Relaxed structures: P42/mnm SnO2(100) on P42/nmc ZrO2(001)

5 cells of SnO2(100) on 6 of ZrO2(001), with [012] along [120]; the film is strained by +1.5% and +0.4% in the plane and −1.1% along its normal. The learned potential PET-MAD placed the film on the substrate, for up to three pairs of terminations. DFT then relaxed up to 6 Å on each side of the interface, with the rest of the substrate held and the rest of the film rigid, and the same atoms of each slab alone.

The strained slab of P42/mnm SnO2(100) alone (80 O and 40 Sn atoms), relaxed in r2SCAN+rVV10:
120
Lattice="3.5958 7.1917 0 -7.1917 7.1917 0 0 0 32" pbc="T T F"
O -4.066 4.12 6.737
O -1.189 5.559 6.736
O 1.688 6.997 6.736
O -6.223 8.435 6.737
O -3.347 9.874 6.736
Sn -0.735 1.056 7.768
Sn -2.893 5.372 7.767
Sn -0.017 6.81 7.767
Sn -5.051 9.687 7.768
Sn -2.174 11.125 7.767
O 0.207 2.767 8.631
O -4.827 5.644 8.631
O -1.95 7.082 8.631
O 0.927 8.521 8.631
O -4.107 11.397 8.631
O -2.273 4.132 9.243
O 0.603 5.57 9.243
O 3.48 7.008 9.243
O -4.43 8.447 9.243
O -1.554 9.885 9.243
Sn -0.404 3.991 10.139
Sn 2.472 5.429 10.139
Sn -5.439 6.867 10.139
Sn -2.562 8.306 10.139
Sn 0.315 9.744 10.139
O -1.427 2.44 11.053
O 1.45 3.878 11.053
O -3.584 6.755 11.053
O -0.707 8.193 11.053
O -2.865 12.508 11.052
O -1.069 5.32 11.56
O 1.807 6.758 11.56
O -6.103 8.197 11.56
O -3.227 9.635 11.56
O -0.35 11.073 11.561
Sn -0.763 1.112 12.478
Sn -2.921 5.427 12.478
Sn -0.044 6.865 12.478
Sn -5.079 9.742 12.478
Sn -2.202 11.18 12.478
O 0.264 2.657 13.403
O -4.77 5.534 13.403
O -1.894 6.972 13.403
O 0.983 8.411 13.403
O -4.051 11.287 13.403
O -2.253 4.098 13.903
O 0.623 5.536 13.903
O -4.411 8.413 13.903
O -1.534 9.851 13.903
O -3.692 14.166 13.903
Sn -0.404 3.988 14.826
Sn 2.473 5.427 14.826
Sn -5.438 6.865 14.826
Sn -2.561 8.303 14.826
Sn 0.316 9.742 14.826
O -1.43 2.442 15.751
O 1.447 3.88 15.751
O -3.587 6.757 15.751
O -0.711 8.195 15.751
O -2.868 12.51 15.751
O -1.07 5.319 16.252
O 1.806 6.757 16.252
O -6.104 8.195 16.252
O -3.228 9.634 16.252
O -0.351 11.072 16.252
Sn -0.763 1.112 17.175
Sn -2.921 5.427 17.175
Sn -0.044 6.865 17.175
Sn -5.079 9.742 17.175
Sn -2.202 11.18 17.175
O 0.264 2.657 18.1
O -4.77 5.534 18.1
O -1.894 6.972 18.1
O 0.983 8.411 18.1
O -4.051 11.287 18.1
O -2.253 4.098 18.6
O 0.623 5.536 18.6
O -4.411 8.413 18.6
O -1.534 9.851 18.6
O -3.692 14.166 18.6
Sn -0.404 3.988 19.524
Sn 2.473 5.427 19.524
Sn -5.438 6.865 19.524
Sn -2.561 8.303 19.524
Sn 0.316 9.742 19.524
O -1.43 2.446 20.442
O 1.447 3.885 20.442
O -3.587 6.761 20.442
O -0.711 8.2 20.442
O -2.868 12.515 20.442
O -1.068 5.318 20.953
O 1.809 6.757 20.953
O -6.102 8.195 20.953
O -3.225 9.633 20.953
O -0.349 11.072 20.953
Sn -0.766 1.115 21.866
Sn -2.923 5.43 21.866
Sn -0.046 6.868 21.866
Sn -5.081 9.745 21.866
Sn -2.204 11.183 21.866
O 0.244 2.691 22.762
O -4.79 5.568 22.762
O -1.913 7.006 22.762
O 0.963 8.444 22.762
O -4.071 11.321 22.762
O -2.308 4.204 23.373
O 0.568 5.642 23.373
O 3.445 7.08 23.373
O -4.466 8.519 23.373
O -1.589 9.957 23.373
Sn -0.38 3.938 24.24
Sn 2.497 5.376 24.24
Sn -5.414 6.814 24.24
Sn -2.537 8.253 24.24
Sn 0.339 9.691 24.24
O -1.558 2.698 25.277
O 1.318 4.137 25.277
O -3.716 7.013 25.277
O -0.839 8.452 25.277
O -2.997 12.767 25.277
